Relaxed surfaces of Ti2CuSb3 (P-4m2)

Miller indices refer to the conventional cell with roughly a = 3.8 Å, c = 8.3 Å. A slab's termination, or an adsorbate's site, needn't be the most stable one. Unless it was free, the lattice is the bulk crystal's, which may come from another functional.

A (001) slab with OH added as an adsorbate (8 Cu, 1 H, 1 O, 24 Sb and 16 Ti atoms), relaxed in r2SCAN with the first 24 atoms held:
50
Lattice="7.5631 0 0 0 7.5631 0 0 0 29.1998" pbc="T T F"
Sb 0 1.891 6.246
Sb 3.782 1.891 6.246
Sb 0 5.672 6.246
Sb 3.782 5.672 6.246
Ti 1.891 0 7.051
Ti 5.672 0 7.051
Ti 1.891 3.782 7.051
Ti 5.672 3.782 7.051
Cu 0 0 9.123
Cu 3.782 0 9.123
Cu 0 3.782 9.123
Cu 3.782 3.782 9.123
Sb 1.891 1.891 9.244
Sb 5.672 1.891 9.244
Sb 1.891 5.672 9.244
Sb 5.672 5.672 9.244
Ti 0 1.891 11.389
Ti 3.782 1.891 11.389
Ti 0 5.672 11.389
Ti 3.782 5.672 11.389
Sb 1.891 0 12.309
Sb 5.672 0 12.309
Sb 1.891 3.782 12.309
Sb 5.672 3.782 12.309
Sb 0.012 1.892 14.339
Sb 0.015 5.672 14.333
Sb 3.734 1.89 14.403
Sb 3.74 5.673 14.428
Ti 5.694 0.001 15.274
Ti 5.691 3.781 15.272
Ti 1.832 0.011 15.386
Ti 1.834 3.771 15.388
Sb 5.625 1.894 17.326
Sb 5.729 5.675 17.349
Cu 3.762 3.789 17.475
Sb 1.858 5.674 17.528
Cu 3.768 7.553 17.463
Sb 1.855 1.884 17.59
Cu 7.508 0.052 17.813
Cu 7.512 3.736 17.776
Ti 4.009 5.66 19.536
Ti 3.914 1.89 19.614
Ti 0.333 5.666 19.824
Sb 6.027 3.721 20.146
Sb 6.013 0.038 20.159
Ti 0.508 1.858 20.675
Sb 2.37 3.891 20.763
Sb 2.396 7.43 20.804
O 0.284 1.858 22.46
H 0.327 1.174 23.131

A (001) slab with OH added as an adsorbate (8 Cu, 1 H, 1 O, 24 Sb and 16 Ti atoms), relaxed in r2SCAN with the first 24 atoms held:
50
Lattice="7.5631 0 0 0 7.5631 0 0 0 29.1998" pbc="T T F"
Sb 0 1.891 6.246
Sb 3.782 1.891 6.246
Sb 0 5.672 6.246
Sb 3.782 5.672 6.246
Ti 1.891 0 7.051
Ti 5.672 0 7.051
Ti 1.891 3.782 7.051
Ti 5.672 3.782 7.051
Cu 0 0 9.123
Cu 3.782 0 9.123
Cu 0 3.782 9.123
Cu 3.782 3.782 9.123
Sb 1.891 1.891 9.244
Sb 5.672 1.891 9.244
Sb 1.891 5.672 9.244
Sb 5.672 5.672 9.244
Ti 0 1.891 11.389
Ti 3.782 1.891 11.389
Ti 0 5.672 11.389
Ti 3.782 5.672 11.389
Sb 1.891 0 12.309
Sb 5.672 0 12.309
Sb 1.891 3.782 12.309
Sb 5.672 3.782 12.309
Sb 3.786 1.894 14.389
Sb 7.543 1.89 14.376
Sb 3.786 5.669 14.389
Sb 7.543 5.673 14.376
Ti 1.877 0 15.303
Ti 5.666 0 15.32
Ti 1.869 3.782 15.266
Ti 5.679 3.782 15.359
Sb 1.859 1.973 17.414
Sb 1.859 5.59 17.414
Sb 5.67 1.8 17.528
Cu 3.83 3.782 17.473
Sb 5.67 5.763 17.528
Cu 0.065 0 17.553
Cu 3.679 0 17.639
Cu 7.445 3.782 17.791
Ti 0.128 1.672 19.707
Ti 3.855 2.126 19.679
Ti 3.855 5.437 19.679
Ti 0.128 5.891 19.707
Sb 2.285 0 20
Sb 5.984 3.782 20.363
Sb 1.827 3.782 20.687
O 7.15 0 20.934
Sb 4.69 0 21.404
H 7.547 0 21.814

A (001) slab (8 Cu, 24 Sb and 16 Ti atoms), relaxed in r2SCAN with the first 24 atoms held:
48
Lattice="7.5631 0 0 0 7.5631 0 0 0 29.1998" pbc="T T F"
Sb 0 1.891 6.246
Sb 3.782 1.891 6.246
Sb 0 5.672 6.246
Sb 3.782 5.672 6.246
Ti 1.891 0 7.051
Ti 5.672 0 7.051
Ti 1.891 3.782 7.051
Ti 5.672 3.782 7.051
Cu 0 0 9.123
Cu 3.782 0 9.123
Cu 0 3.782 9.123
Cu 3.782 3.782 9.123
Sb 1.891 1.891 9.244
Sb 5.672 1.891 9.244
Sb 1.891 5.672 9.244
Sb 5.672 5.672 9.244
Ti 0 1.891 11.389
Ti 3.782 1.891 11.389
Ti 0 5.672 11.389
Ti 3.782 5.672 11.389
Sb 1.891 0 12.309
Sb 5.672 0 12.309
Sb 1.891 3.782 12.309
Sb 5.672 3.782 12.309
Sb 3.781 1.895 14.383
Sb 7.562 1.894 14.381
Sb 3.781 5.669 14.381
Sb 7.562 5.67 14.381
Ti 1.889 0.001 15.304
Ti 5.673 0.001 15.303
Ti 1.888 3.783 15.319
Ti 5.674 3.783 15.318
Sb 1.893 1.889 17.451
Sb 5.678 1.891 17.451
Sb 1.893 5.679 17.452
Sb 5.679 5.678 17.451
Cu 0.007 0.003 17.559
Cu 3.788 0.003 17.567
Cu 0.01 3.784 17.617
Cu 3.786 3.785 17.624
Ti 3.777 1.879 19.655
Ti 7.558 1.88 19.657
Ti 3.777 5.69 19.656
Ti 7.558 5.69 19.659
Sb 1.885 3.784 20.416
Sb 5.665 3.785 20.426
Sb 1.886 0.003 20.493
Sb 5.666 0.004 20.487
